Relaxed structures from a DFT study of an adatom of H on free-standing monolayer PdSe2 (pentagonal)

They can include metastable forms and reference structures, such as a clean host or a free molecule. Learned potentials proposed many of the starting structures, and made any amorphous part.

A slab (HPd24Se48, charge -1), relaxed in HSE06:
73
Lattice="17.0428 11.6918 0 -17.0428 11.6918 0 0 0 17" pbc="T T F"
Se -1.459 1.529 7.24
Se -2.912 4.385 7.465
Se -1.245 7.27 7.601
Se 4.431 7.219 7.749
Se -6.955 7.262 7.658
Se 2.841 10.149 7.73
Se -8.548 10.17 7.722
Se -2.853 10.194 7.664
Se -6.933 13.111 7.723
Se -1.235 13.103 7.73
Se 10.11 13.063 7.732
Se 8.476 16.006 7.692
Se 2.802 4.267 7.757
Se 10.124 7.254 7.777
Se 8.529 10.158 7.774
Se -12.639 13.064 7.77
Se 4.438 13.077 7.769
Se -8.528 16.018 7.759
Se -2.815 16.043 7.795
Se 2.839 15.996 7.797
Se 14.368 10.213 7.873
Se 4.422 18.929 7.86
Se -1.197 18.963 7.907
Se -14.224 10.097 7.969
Pd -0.718 3.659 8.174
Pd -3.476 6.582 8.313
Pd 13.549 12.452 8.348
Pd 2.191 6.523 8.435
Pd -6.313 9.487 8.409
Pd -0.639 9.479 8.396
Pd -3.463 12.412 8.439
Pd 10.718 15.332 8.367
H -0.629 0.698 8.535
Pd 5.03 3.605 8.505
Pd -9.145 6.547 8.462
Pd 7.896 6.549 8.503
Pd 5.053 9.455 8.487
Pd 10.764 9.491 8.497
Pd -9.146 12.401 8.472
Pd 2.215 12.375 8.485
Pd 7.896 12.387 8.493
Pd -6.302 15.333 8.486
Pd -0.611 15.309 8.533
Pd 5.062 15.302 8.516
Pd -3.44 18.266 8.545
Pd -11.967 9.455 8.587
Pd 2.229 18.203 8.627
Pd -14.801 12.337 8.651
Pd -0.53 21.126 8.814
Se -4.072 3.006 9.007
Se 1.424 2.885 9.128
Se -0.056 5.833 9.064
Se -5.672 5.863 9.076
Se -4.088 8.796 9.124
Se 5.667 5.842 9.225
Se -9.721 8.776 9.24
Se 1.56 8.753 9.156
Se 7.273 8.775 9.237
Se -11.355 11.716 9.243
Se -5.682 11.707 9.163
Se -0.015 11.689 9.189
Se 5.677 11.685 9.232
Se 11.384 11.727 9.226
Se -9.776 14.623 9.218
Se -4.083 14.631 9.216
Se 7.295 14.625 9.215
Se -5.675 17.562 9.239
Se -4.05 20.518 9.242
Se 1.606 14.593 9.253
Se 0.002 17.51 9.346
Se 5.708 17.525 9.268
Se 1.67 20.391 9.502
Se -16.836 11.561 9.76

A slab (HPd24Se48, charge -1), relaxed in HSE06:
73
Lattice="17.0428 11.6918 0 -17.0428 11.6918 0 0 0 17" pbc="T T F"
Se -1.383 1.459 6.755
Se -2.884 4.333 6.856
Se -1.239 7.252 6.899
Se -2.857 10.186 6.932
Se -6.944 7.244 6.986
Se 4.432 7.222 7.022
Se -8.553 10.163 7.019
Se 2.844 10.154 7.004
Se -6.946 13.103 7.003
Se -1.235 13.108 6.993
Se -8.531 16.015 7.036
Se 8.495 16.001 7.027
Se 2.796 4.269 7.079
Se 10.125 7.259 7.061
Se 8.539 10.166 7.079
Se -12.688 13.059 7.106
Se 4.446 13.079 7.06
Se 10.127 13.058 7.086
Se 2.842 16.001 7.092
Se -2.815 16.052 7.065
Se 4.424 18.926 7.172
Se -1.19 18.994 7.24
Se -14.25 10.105 7.318
Se 14.38 10.229 7.251
Pd -0.694 3.636 7.598
Pd -3.463 6.562 7.633
Pd 2.197 6.533 7.733
Pd -6.314 9.481 7.704
Pd -0.641 9.477 7.665
Pd -3.462 12.41 7.699
Pd 10.731 15.321 7.728
Pd 5.023 3.605 7.805
Pd -9.141 6.542 7.784
Pd 7.897 6.547 7.78
Pd 5.054 9.455 7.766
Pd 10.764 9.487 7.82
Pd -9.159 12.397 7.761
Pd 2.217 12.378 7.759
Pd 7.899 12.387 7.811
Pd 13.575 12.445 7.785
Pd -6.305 15.328 7.754
Pd -0.615 15.313 7.807
Pd 5.063 15.302 7.82
Pd -3.437 18.27 7.843
Pd -11.982 9.456 7.9
Pd 2.23 18.197 7.938
Pd -14.853 12.36 7.995
Pd -0.538 21.142 8.181
Se -4.064 2.998 8.414
Se -5.655 5.858 8.416
Se -0.044 5.857 8.398
Se -4.084 8.795 8.405
Se 1.559 8.764 8.433
Se -5.678 11.705 8.437
Se -0.018 11.69 8.45
Se 1.454 2.916 8.509
Se 5.668 5.845 8.499
Se -9.731 8.778 8.54
Se 7.271 8.772 8.521
Se 5.673 11.681 8.527
Se -9.776 14.623 8.502
Se -4.083 14.629 8.476
Se 1.599 14.591 8.534
Se 7.291 14.622 8.533
Se -5.675 17.554 8.511
Se -11.367 11.714 8.552
Se 11.374 11.711 8.591
Se 0.003 17.502 8.647
Se 5.709 17.522 8.581
Se -4.058 20.504 8.575
Se 1.668 20.371 8.842
Se -16.912 11.613 9.142
H 0.957 22.721 10.245

A slab (HPd24Se48, charge -2, net moment 3 μB), relaxed in r2SCAN+rVV10:
73
Lattice="16.9274 11.692 0 -16.9274 11.692 0 0 0 18" pbc="T T F"
Se -2.869 4.358 7.109
Se -1.181 1.448 7.231
Se -1.207 7.288 7.201
Se -6.911 7.264 7.275
Se -2.85 10.219 7.29
Se 4.393 7.208 7.402
Se -8.521 10.172 7.411
Se 2.805 10.166 7.379
Se -6.892 13.11 7.439
Se -1.215 13.138 7.447
Se 4.409 13.092 7.423
Se 10.108 13.064 7.394
Se 8.447 15.996 7.357
Se 2.734 4.276 7.535
Se 8.515 10.127 7.455
Se -8.47 16.001 7.511
Se 10.098 7.242 7.565
Se -12.689 13.021 7.625
Se 2.771 16.009 7.606
Se -2.806 16.055 7.64
Se 4.332 18.917 7.674
Se 14.314 10.15 7.817
Pd -3.435 6.583 7.923
Se -14.262 10.079 7.917
Se -1.129 18.953 7.868
Pd -0.694 3.674 7.99
Pd -0.644 9.492 8.049
Pd 10.692 15.323 8.043
Pd -9.078 6.532 8.143
Pd 2.154 6.548 8.149
Pd 5.012 9.446 8.146
Pd -6.275 9.475 8.073
Pd 7.85 6.538 8.232
Pd -9.111 12.388 8.203
Pd -3.447 12.411 8.158
Pd 2.196 12.373 8.19
Pd 7.883 12.37 8.151
Pd 13.629 12.437 8.226
Pd 5.022 15.294 8.234
Pd 4.948 3.577 8.266
Pd 10.727 9.487 8.285
Pd -6.253 15.308 8.276
Pd -11.95 9.443 8.396
Pd -0.61 15.297 8.39
Pd -14.902 12.371 8.54
Pd -3.406 18.26 8.452
Pd 2.182 18.168 8.564
Se -5.62 5.874 8.717
Se -3.971 3.028 8.755
Se -0.115 5.898 8.806
Se -4.031 8.778 8.778
Se 5.605 5.835 8.919
Se -9.665 8.756 8.945
Se 1.547 8.783 8.852
Se 7.234 8.776 8.94
Se -5.657 11.674 8.875
Se -0.034 11.675 8.914
Se 5.648 11.682 8.885
Se 11.372 11.749 8.925
Se 7.277 14.6 8.89
Pd -0.541 21.089 8.86
Se 1.397 2.968 9.023
Se -11.312 11.696 9.041
Se -9.729 14.613 8.985
Se 5.686 17.501 9.027
Se 1.61 14.549 9.079
Se -4.045 14.59 9.061
Se -5.647 17.525 9.073
Se -4.03 20.492 9.2
Se -0.017 17.444 9.349
Se 1.669 20.328 9.532
Se 0.005 23.264 9.886
H -15.954 11.072 10.891

A slab (HPd24Se48, charge -2, net moment 1 μB), relaxed in r2SCAN+rVV10:
73
Lattice="16.9274 11.692 0 -16.9274 11.692 0 0 0 18" pbc="T T F"
Se -1.338 1.438 7.191
Se -2.887 4.34 7.291
Se -1.23 7.267 7.312
Se -2.857 10.203 7.407
Se 2.757 4.27 7.511
Se 4.392 7.232 7.48
Se -6.89 7.255 7.509
Se -8.508 10.161 7.541
Se 2.803 10.161 7.458
Se -6.883 13.111 7.543
Se -1.213 13.119 7.488
Se -8.478 16.015 7.534
Se 10.086 7.275 7.593
Se 8.484 10.169 7.58
Se -12.63 13.044 7.608
Se 4.409 13.09 7.575
Se 10.081 13.072 7.592
Se 2.795 16.004 7.63
Se 8.431 16.004 7.554
Se -2.803 16.059 7.597
Se 14.29 10.222 7.747
Se 4.373 18.923 7.722
Se -14.201 10.094 7.839
Se -1.151 18.985 7.783
Pd -0.693 3.633 8.04
Pd -3.435 6.567 8.108
Pd -0.648 9.477 8.142
Pd 2.164 6.529 8.19
Pd -6.26 9.485 8.244
Pd -3.434 12.416 8.229
Pd 4.971 3.594 8.284
Pd -9.08 6.544 8.332
Pd 7.849 6.551 8.288
Pd 5.007 9.456 8.255
Pd -9.103 12.397 8.295
Pd 2.189 12.37 8.281
Pd 7.854 12.388 8.338
Pd 13.512 12.442 8.281
Pd -6.249 15.335 8.299
Pd 10.676 15.328 8.251
Pd -11.926 9.453 8.444
Pd 10.71 9.501 8.353
Pd -0.612 15.311 8.362
Pd 5.021 15.299 8.365
Pd -3.403 18.273 8.397
Pd -14.79 12.361 8.502
Pd 2.197 18.188 8.522
Pd -0.541 21.139 8.734
Se -3.995 2.999 8.922
Se -0.085 5.848 8.86
Se -4.026 8.79 8.934
Se 1.547 8.754 8.92
Se 1.429 2.93 8.991
Se 5.611 5.835 8.977
Se -5.603 5.86 8.957
Se 7.223 8.773 9.047
Se -5.634 11.7 9.003
Se -0.05 11.673 8.993
Se 5.627 11.67 9.048
Se -9.716 14.634 9.033
Se -9.665 8.782 9.1
Se -11.317 11.711 9.088
Se 11.327 11.728 9.126
Se -4.038 14.625 9.054
Se 1.591 14.571 9.105
Se 7.254 14.619 9.096
Se 5.661 17.513 9.146
Se -5.635 17.558 9.084
Se -4.012 20.509 9.136
Se -0.028 17.485 9.266
Se 1.655 20.368 9.433
Se 0.071 23.322 9.705
H -16.014 11.069 10.809

A slab (HPd24Se48, charge +1), relaxed in HSE06:
73
Lattice="17.0428 11.6918 0 -17.0428 11.6918 0 0 0 17" pbc="T T F"
Se -2.899 4.405 6.723
Se -1.239 1.503 6.865
Se -6.963 7.268 6.873
Se -1.246 7.298 6.852
Se -2.85 10.217 6.917
Se 10.142 13.089 6.915
Se 8.495 15.998 6.93
Se 4.402 7.211 7.004
Se 10.132 7.236 7.048
Se 8.539 10.125 6.964
Se -8.567 10.17 6.963
Se 2.842 10.156 6.965
Se -6.961 13.104 6.99
Se -1.241 13.112 7.027
Se 4.435 13.08 6.987
Se -8.538 16.007 6.992
Se 2.761 4.286 7.084
Se -12.729 13.022 7.079
Se -2.821 16.038 7.125
Se 2.828 15.989 7.083
Se 4.415 18.905 7.122
Se -14.289 10.093 7.319
Se 14.386 10.143 7.304
Se -1.17 18.944 7.3
Pd -0.716 3.691 7.543
Pd -3.473 6.595 7.563
Pd -6.326 9.487 7.644
Pd 10.741 15.331 7.604
Pd -9.147 6.54 7.692
Pd 2.165 6.547 7.733
Pd 7.89 6.54 7.739
Pd -0.635 9.498 7.656
Pd 5.062 9.453 7.705
Pd 10.769 9.477 7.738
Pd -9.186 12.397 7.717
Pd -3.478 12.416 7.724
Pd 2.222 12.374 7.744
Pd 7.928 12.371 7.673
Pd 4.994 3.582 7.752
Pd -12.003 9.445 7.85
Pd 13.723 12.445 7.774
Pd -6.321 15.322 7.756
Pd 5.07 15.294 7.76
Pd -0.614 15.302 7.864
Pd -3.438 18.253 7.894
Pd -14.92 12.348 7.976
Pd 2.24 18.179 7.95
Se -4.044 3.023 8.261
Se -5.69 5.886 8.305
Se -4.093 8.805 8.35
Se 11.449 11.732 8.335
Pd -0.537 21.087 8.258
Se -0.1 5.907 8.387
Se 1.575 8.79 8.427
Se -5.708 11.702 8.425
Se 5.705 11.685 8.421
Se 7.31 14.598 8.43
Se 1.431 2.925 8.474
Se 5.659 5.824 8.453
Se -9.746 8.767 8.467
Se 7.282 8.777 8.457
Se -11.389 11.696 8.523
Se -0.009 11.695 8.472
Se -9.801 14.624 8.45
Se -4.11 14.622 8.524
Se 1.618 14.578 8.55
Se -5.692 17.544 8.533
Se 5.718 17.513 8.524
Se -4.101 20.483 8.618
Se 0.028 17.478 8.718
Se 1.697 20.348 8.877
Se 0.094 23.255 9.217
H -16.016 11.117 10.277

A slab (HPd24Se48, net moment 1 μB), relaxed in HSE06:
73
Lattice="17.0428 11.6918 0 -17.0428 11.6918 0 0 0 17" pbc="T T F"
Se -1.371 1.52 6.741
Se -2.911 4.382 6.832
Se -1.267 7.283 6.923
Se 4.406 7.237 7.042
Se -6.972 7.271 6.97
Se -8.572 10.184 7.034
Se -2.87 10.204 6.974
Se 2.826 10.167 7.021
Se -6.965 13.115 7.038
Se -1.259 13.114 7.034
Se 10.112 13.089 7.026
Se 8.478 16.019 7.013
Se 2.781 4.296 7.068
Se 10.109 7.265 7.081
Se 8.52 10.166 7.06
Se -12.704 13.065 7.118
Se 4.425 13.092 7.057
Se -8.552 16.024 7.054
Se -2.843 16.049 7.097
Se 2.822 16.009 7.098
Se 14.319 10.181 7.207
Se 4.409 18.935 7.156
Se -1.206 18.972 7.221
Se -14.271 10.129 7.299
Pd -0.709 3.661 7.586
Pd -3.493 6.593 7.646
Pd -6.336 9.497 7.722
Pd -0.653 9.495 7.708
Pd -3.487 12.422 7.749
Pd 13.604 12.45 7.722
Pd 10.716 15.344 7.701
Pd 5.001 3.617 7.808
Pd 2.171 6.549 7.751
Pd -9.163 6.559 7.772
Pd 7.878 6.56 7.794
Pd 5.041 9.471 7.775
Pd 10.748 9.5 7.805
Pd -9.184 12.414 7.785
Pd 2.202 12.391 7.779
Pd 7.895 12.398 7.781
Pd -6.328 15.339 7.789
Pd -0.635 15.32 7.834
Pd 5.049 15.315 7.814
Pd -12.007 9.469 7.893
Pd 2.215 18.209 7.928
Pd -3.457 18.271 7.861
Pd -14.882 12.378 7.99
Pd -0.575 21.132 8.139
Se -4.081 3.004 8.366
Se -5.699 5.889 8.411
Se -0.077 5.873 8.41
Se -4.107 8.806 8.434
Se 1.457 2.952 8.513
Se 5.649 5.855 8.511
Se -9.759 8.789 8.539
Se 1.554 8.784 8.467
Se 7.26 8.79 8.527
Se -5.708 11.718 8.48
Se -0.03 11.706 8.491
Se 5.672 11.701 8.514
Se 11.385 11.744 8.511
Se -9.803 14.641 8.521
Se -4.109 14.64 8.524
Se 7.281 14.63 8.516
Se -5.694 17.566 8.543
Se -11.391 11.721 8.57
Se 1.587 14.606 8.554
Se 5.689 17.537 8.575
Se -4.089 20.507 8.591
Se -0.008 17.514 8.656
Se 1.638 20.387 8.811
Se 0.078 23.303 9.093
H 0.829 22.789 10.259

A slab (HPd24Se48, charge +1), relaxed in rev-vdW-DF2:
73
Lattice="17.0348 11.7633 0 -17.0348 11.7633 0 0 0 18" pbc="T T F"
Se -1.347 1.507 7.667
Se -2.88 4.378 7.834
Se 2.878 4.378 7.807
Se -1.259 7.311 7.846
Se -14.159 10.232 7.82
Se 14.098 10.179 7.788
Se -1.254 18.993 7.814
Se -6.919 7.295 7.909
Se 4.459 7.303 7.869
Se 10.114 7.286 7.898
Se -8.525 10.235 7.926
Se -2.862 10.236 7.901
Se 2.836 10.237 7.871
Se 8.496 10.227 7.885
Se -12.526 13.172 7.889
Se -6.911 13.166 7.931
Se -1.246 13.161 7.892
Se 4.449 13.169 7.885
Se 10.102 13.181 7.864
Se -8.526 16.108 7.909
Se -2.875 16.083 7.885
Se 2.836 16.101 7.874
Se 8.499 16.117 7.906
Se 4.476 19.033 7.876
Pd -0.624 3.664 8.537
Pd 13.548 12.464 8.547
Pd -0.677 21.235 8.527
Pd 2.22 6.597 8.599
Pd -0.625 9.533 8.645
Pd -14.76 12.506 8.589
Pd 2.217 12.47 8.649
Pd -0.631 15.404 8.641
Pd -3.471 18.336 8.643
Pd 2.227 18.347 8.612
Pd 5.072 3.657 8.657
Pd -9.142 6.589 8.688
Pd -3.472 6.599 8.653
Pd 7.892 6.59 8.673
Pd -11.969 9.519 8.66
Pd -6.302 9.529 8.695
Pd 5.058 9.536 8.66
Pd 10.723 9.53 8.655
Pd -9.136 12.473 8.705
Pd -3.467 12.47 8.69
Pd 7.89 12.469 8.661
Pd -6.302 15.408 8.691
Pd 5.056 15.408 8.667
Pd 10.73 15.415 8.653
Se 0.017 23.503 8.969
Se 1.623 2.993 9.326
Se -0.013 5.888 9.35
Se 1.581 20.589 9.326
Se -4.073 2.934 9.373
Se -5.694 5.89 9.445
Se 5.662 5.899 9.43
Se 1.606 8.826 9.401
Se 7.282 8.833 9.442
Se -0.006 11.766 9.428
Se 5.664 11.773 9.44
Se 11.345 11.779 9.393
Se 1.597 14.709 9.417
Se 7.279 14.705 9.445
Se -0.002 17.647 9.385
Se -5.689 17.653 9.443
Se -4.084 20.582 9.412
Se -9.755 8.827 9.462
Se -4.071 8.83 9.453
Se -11.359 11.756 9.464
Se -5.688 11.766 9.477
Se -9.745 14.723 9.467
Se -4.076 14.708 9.467
Se 5.665 17.644 9.453
H -0.466 0.372 10.333

A slab (HPd24Se48, net moment 1 μB), relaxed in rev-vdW-DF2:
73
Lattice="17.0348 11.7633 0 -17.0348 11.7633 0 0 0 18" pbc="T T F"
Se -1.306 1.498 7.211
Se -2.904 4.403 7.271
Se -6.943 7.305 7.423
Se -1.241 7.321 7.361
Se -2.86 10.261 7.415
Se 2.778 4.313 7.527
Se 4.421 7.27 7.489
Se 10.131 7.302 7.531
Se -8.56 10.235 7.478
Se 2.837 10.219 7.467
Se 8.535 10.219 7.508
Se -6.944 13.186 7.484
Se -1.234 13.188 7.482
Se 4.448 13.163 7.5
Se 10.14 13.162 7.477
Se -8.537 16.114 7.494
Se 2.83 16.096 7.548
Se 8.493 16.107 7.468
Se -12.705 13.132 7.569
Se -2.824 16.142 7.551
Se 4.423 19.04 7.6
Se 14.361 10.237 7.696
Se -1.169 19.083 7.706
Se -14.278 10.177 7.766
Pd -0.695 3.667 8.056
Pd -3.469 6.618 8.126
Pd 2.182 6.576 8.237
Pd -6.317 9.54 8.202
Pd -0.637 9.539 8.181
Pd -3.47 12.484 8.227
Pd 13.651 12.512 8.233
Pd 10.738 15.421 8.191
Pd 5.004 3.62 8.285
Pd -9.141 6.583 8.254
Pd 7.892 6.584 8.27
Pd 5.057 9.512 8.251
Pd 10.768 9.543 8.287
Pd 2.22 12.45 8.259
Pd -9.171 12.472 8.256
Pd 7.916 12.459 8.261
Pd -6.31 15.417 8.267
Pd -0.615 15.397 8.326
Pd 5.064 15.392 8.292
Pd -11.995 9.512 8.37
Pd 2.233 18.3 8.424
Pd -3.432 18.368 8.355
Pd -14.89 12.44 8.477
Pd -0.547 21.241 8.678
Se -4.038 3.008 8.884
Se -5.677 5.904 8.931
Se -0.077 5.889 8.921
Se -4.081 8.842 8.941
Se 1.458 2.95 9.035
Se 5.656 5.866 9.018
Se -9.738 8.821 9.046
Se 1.573 8.819 8.981
Se 7.281 8.821 9.037
Se 5.684 11.75 9.021
Se -5.696 11.769 8.991
Se -0.019 11.755 9.003
Se 11.41 11.795 9.016
Se -9.783 14.707 9.022
Se -4.086 14.708 9.037
Se 7.302 14.697 9.03
Se -11.385 11.771 9.077
Se 1.614 14.669 9.073
Se -5.679 17.65 9.057
Se 5.697 17.622 9.084
Se -4.063 20.609 9.117
Se 0.008 17.59 9.196
Se 1.676 20.478 9.363
Se 0.079 23.424 9.677
H -16.1 11.124 10.789

A slab (HPd24Se48, charge -1), relaxed in rev-vdW-DF2:
73
Lattice="17.0348 11.7633 0 -17.0348 11.7633 0 0 0 18" pbc="T T F"
Se -1.439 1.533 7.702
Se -2.92 4.42 7.943
Se -1.244 7.328 8.084
Se 2.799 4.305 8.225
Se -6.949 7.311 8.177
Se 4.432 7.275 8.231
Se -8.552 10.234 8.236
Se 2.831 10.225 8.24
Se -2.859 10.265 8.177
Se -6.922 13.191 8.226
Se 10.11 13.156 8.218
Se -8.527 16.118 8.239
Se 8.465 16.114 8.211
Se 10.128 7.304 8.254
Se 8.519 10.23 8.255
Se 14.364 10.272 8.347
Se -12.634 13.145 8.255
Se -1.225 13.191 8.257
Se 4.439 13.168 8.292
Se -2.812 16.143 8.304
Se 2.829 16.1 8.337
Se 4.421 19.048 8.376
Se -1.18 19.082 8.419
Se -14.231 10.162 8.458
Pd -0.712 3.68 8.669
Pd -3.475 6.622 8.84
Pd 2.189 6.563 8.947
Pd -0.639 9.536 8.936
Pd 13.551 12.52 8.855
Pd 10.717 15.425 8.902
H -0.627 0.709 8.991
Pd 5.026 3.627 9.014
Pd -9.142 6.588 9.018
Pd 7.893 6.587 9.01
Pd -6.309 9.543 8.958
Pd 5.051 9.513 9.014
Pd 10.761 9.549 9.003
Pd -9.143 12.475 9.005
Pd -3.462 12.488 8.99
Pd 2.213 12.451 9.047
Pd 7.895 12.463 9.023
Pd -6.3 15.425 9.012
Pd -11.965 9.514 9.124
Pd -0.61 15.402 9.096
Pd 5.061 15.396 9.078
Pd -3.437 18.374 9.072
Pd -14.8 12.419 9.152
Pd 2.226 18.318 9.188
Pd -0.539 21.26 9.338
Se -4.05 3.011 9.557
Se -0.068 5.853 9.598
Se 1.42 2.902 9.659
Se -5.668 5.889 9.655
Se -4.076 8.837 9.699
Se 1.565 8.792 9.723
Se -5.688 11.772 9.743
Se 5.658 5.871 9.765
Se -9.715 8.826 9.823
Se 7.28 8.819 9.783
Se -0.023 11.746 9.779
Se 5.675 11.745 9.805
Se -11.361 11.784 9.805
Se 11.389 11.793 9.761
Se -9.769 14.71 9.768
Se -4.08 14.716 9.792
Se 7.304 14.703 9.798
Se -5.68 17.665 9.79
Se -4.046 20.635 9.787
Se 1.61 14.674 9.86
Se -0.007 17.614 9.941
Se 5.699 17.628 9.858
Se 1.667 20.524 10.074
Se -16.849 11.646 10.298
